Relaxed structures: P63/mmc MoTe2(0001) on R-3m CdCN2(11-20)

8 cells of MoTe2(0001) on 3 of CdCN2(11-20), with [1-100] along [1-100]; the film is strained by +2.8% and −0.4% in the plane and −0.8% along its normal. The learned potential PET-MAD placed the film on the substrate, for up to three pairs of terminations. DFT then relaxed up to 6 Å on each side of the interface, with the rest of the substrate held and the rest of the film rigid, and the same atoms of each slab alone.

The strained slab of P63/mmc MoTe2(0001) alone (32 Mo and 64 Te atoms), relaxed in r2SCAN+rVV10:
96
Lattice="-2.3672 5.6427 0 -13.4506 -5.6427 0 0 0 38.4" pbc="T T F"
Te -10.509 -3.915 6.945
Te -7.147 -2.503 6.946
Te -13.374 -1.798 6.947
Te -3.783 -1.093 6.945
Te -10.009 -0.389 6.945
Te -0.42 0.317 6.946
Te -6.648 1.023 6.946
Te -3.286 2.432 6.946
Mo -11.302 -2.019 8.723
Mo -7.939 -0.609 8.724
Mo -14.167 0.097 8.724
Mo -4.578 0.802 8.724
Mo -10.805 1.506 8.722
Mo -1.214 2.213 8.723
Mo -7.443 2.918 8.723
Mo -4.08 4.329 8.723
Te -10.508 -3.911 10.501
Te -7.144 -2.503 10.501
Te -13.373 -1.795 10.501
Te -3.784 -1.091 10.502
Te -10.011 -0.385 10.502
Te -0.42 0.32 10.501
Te -6.649 1.027 10.501
Te -3.285 2.437 10.501
Te -11.315 -1.994 13.901
Te -7.952 -0.583 13.901
Te -14.18 0.122 13.901
Te -4.59 0.828 13.901
Te -10.817 1.533 13.901
Te -1.227 2.238 13.901
Te -7.455 2.944 13.901
Te -4.092 4.354 13.901
Mo -10.523 -3.888 15.682
Mo -7.16 -2.477 15.682
Mo -13.388 -1.771 15.682
Mo -3.798 -1.066 15.682
Mo -10.025 -0.361 15.682
Mo -0.435 0.345 15.682
Mo -6.663 1.05 15.682
Mo -3.3 2.461 15.682
Te -11.316 -1.995 17.463
Te -7.953 -0.585 17.463
Te -14.18 0.121 17.463
Te -4.59 0.826 17.463
Te -10.818 1.531 17.463
Te -1.228 2.237 17.463
Te -7.455 2.942 17.463
Te -4.093 4.353 17.463
Te -10.515 -3.89 20.96
Te -7.152 -2.479 20.96
Te -13.38 -1.774 20.96
Te -3.79 -1.068 20.96
Te -10.017 -0.363 20.96
Te -0.427 0.342 20.96
Te -6.655 1.048 20.96
Te -3.292 2.458 20.96
Mo -11.308 -1.997 22.741
Mo -7.945 -0.587 22.741
Mo -14.173 0.119 22.741
Mo -4.582 0.824 22.741
Mo -10.81 1.529 22.741
Mo -1.22 2.235 22.741
Mo -7.447 2.94 22.741
Mo -4.085 4.351 22.741
Te -10.514 -3.893 24.522
Te -7.152 -2.482 24.522
Te -13.379 -1.777 24.522
Te -3.789 -1.071 24.522
Te -10.017 -0.366 24.522
Te -0.427 0.339 24.522
Te -6.654 1.045 24.522
Te -3.292 2.455 24.522
Te -11.318 -1.97 27.899
Te -7.955 -0.56 27.899
Te -14.183 0.146 27.899
Te -4.593 0.851 27.899
Te -10.82 1.557 27.899
Te -1.23 2.262 27.899
Te -7.457 2.967 27.899
Te -4.095 4.378 27.899
Mo -10.527 -3.865 29.678
Mo -7.165 -2.454 29.678
Mo -13.392 -1.749 29.678
Mo -3.802 -1.043 29.678
Mo -10.03 -0.338 29.678
Mo -0.44 0.367 29.678
Mo -6.667 1.073 29.678
Mo -3.304 2.483 29.678
Te -11.319 -1.973 31.455
Te -7.956 -0.562 31.455
Te -14.183 0.143 31.455
Te -4.593 0.849 31.455
Te -10.821 1.554 31.455
Te -1.23 2.26 31.455
Te -7.458 2.965 31.455
Te -4.095 4.376 31.455
